Relaxed structures: In0.5625Ga0.4375As/In0.75Al0.25As0.9375P0.0625 on In0.625Al0.375As(001)

Each layer is strained to the substrate's lattice, and an alloy is one quasirandom cell.

Bulk In0.75Al0.25As0.9375P0.0625, strained in its (001) plane (4 Al, 15 As, 12 In and 1 P atoms), relaxed in r2SCAN+rVV10:
32
Lattice="8.3835 0 0 0 8.3835 0 0 0 12.0026" pbc="T T T"
In 8.368 0.025 0.727
Al 4.208 4.223 0.676
In 8.369 4.175 0.726
In 4.207 8.361 0.688
As 2.208 4.189 2.121
As 6.175 4.202 2.146
As 2.105 0.003 2.265
As 6.278 8.381 2.291
In 2.118 2.149 3.76
In 6.265 2.153 3.766
In 2.112 6.233 3.776
In 6.272 6.236 3.781
As 0 2.203 5.316
As 4.191 2.198 5.343
As 8.373 6.178 5.343
As 4.202 6.186 5.369
In 4.212 0.014 6.781
In 8.359 0.008 6.79
Al 4.207 4.176 6.781
Al 8.366 4.18 6.78
As 2.101 4.196 8.086
As 6.281 4.097 8.176
As 2.11 8.369 8.294
As 6.268 0.088 8.383
Al 6.264 2.149 9.726
In 2.118 2.153 9.73
In 2.161 6.22 9.763
In 6.229 6.227 9.758
As 8.282 2.111 11.135
As 4.292 2.209 11.229
As 0.003 6.282 11.222
P 4.196 6.177 11.313

A superlattice of the two layers (5 Al, 47 As, 11 Ga, 32 In and 1 P atoms), relaxed in r2SCAN:
96
Lattice="8.3835 0 0 0 8.3835 0 0 0 35.588" pbc="T T T"
Ga 4.207 4.22 0.823
In 8.371 4.206 0.778
In 8.365 8.367 0.806
In 4.204 8.366 0.871
As 2.18 4.275 2.217
As 6.208 4.195 2.28
As 6.301 0.006 2.44
As 2.076 8.293 2.378
Ga 6.273 2.155 3.719
Ga 2.106 6.228 3.702
Ga 6.277 6.236 3.701
In 2.105 2.147 3.756
As 8.379 6.18 5.046
As 4.195 6.195 5.06
As 4.308 2.189 5.185
As 8.264 2.198 5.165
Ga 8.344 4.228 6.546
Ga 4.228 4.231 6.551
In 4.23 8.344 6.572
In 8.336 8.343 6.572
As 2.094 4.197 7.844
As 6.288 4.3 7.966
As 2.101 0.007 8.056
As 6.272 8.278 8.181
In 2.114 2.168 9.514
In 6.274 2.16 9.522
In 2.111 6.227 9.509
Ga 6.276 6.225 9.513
As 8.276 6.263 10.924
As 0.003 2.103 11.046
As 4.302 6.163 10.988
As 4.193 2.217 11.112
Ga 4.235 4.231 12.524
In 8.343 4.225 12.543
In 4.231 8.344 12.47
In 8.332 8.335 12.531
As 2.2 4.305 13.915
As 6.185 4.194 14.047
As 2.118 8.263 13.997
As 6.249 0.001 14.131
In 2.138 2.116 15.376
Ga 6.234 2.121 15.444
Ga 2.142 6.258 15.402
Ga 6.241 6.265 15.434
As 0.008 6.275 16.691
As 8.297 2.1 16.772
As 4.184 6.205 16.843
As 4.267 2.178 16.922
Al 4.203 4.211 18.307
In 8.375 4.213 18.289
In 8.371 8.355 18.297
In 4.2 8.36 18.366
As 2.191 4.204 19.725
As 6.194 4.217 19.738
As 2.073 8.37 19.888
As 6.307 8.366 19.903
In 6.284 2.156 21.35
In 2.101 2.151 21.354
In 2.107 6.229 21.401
In 6.279 6.232 21.395
As 4.195 2.2 22.917
As 8.382 2.205 22.921
As 4.206 6.186 22.975
As 8.371 6.176 22.959
In 4.214 0.024 24.372
In 8.36 0.01 24.393
Al 4.21 4.17 24.371
Al 8.367 4.178 24.38
As 2.102 4.194 25.672
As 6.283 4.095 25.763
As 2.112 8.369 25.89
As 6.268 0.088 25.978
In 2.115 2.156 27.316
Al 6.27 2.153 27.31
In 6.239 6.221 27.345
In 2.156 6.214 27.352
As 8.282 2.122 28.723
As 4.295 2.224 28.794
As 0.004 6.278 28.826
P 4.199 6.166 28.887
In 4.21 8.369 30.221
In 8.367 0.037 30.316
Al 4.212 4.22 30.26
In 8.369 4.17 30.339
As 2.223 4.176 31.718
As 2.136 0.02 31.81
As 6.249 0.014 31.843
As 6.164 4.188 31.751
In 2.15 6.259 33.319
In 6.245 6.261 33.332
In 2.162 2.13 33.356
In 6.225 2.132 33.371
As 0.006 2.096 34.839
As 0.001 6.287 34.807
As 4.188 2.188 35.019
As 4.203 6.206 34.96
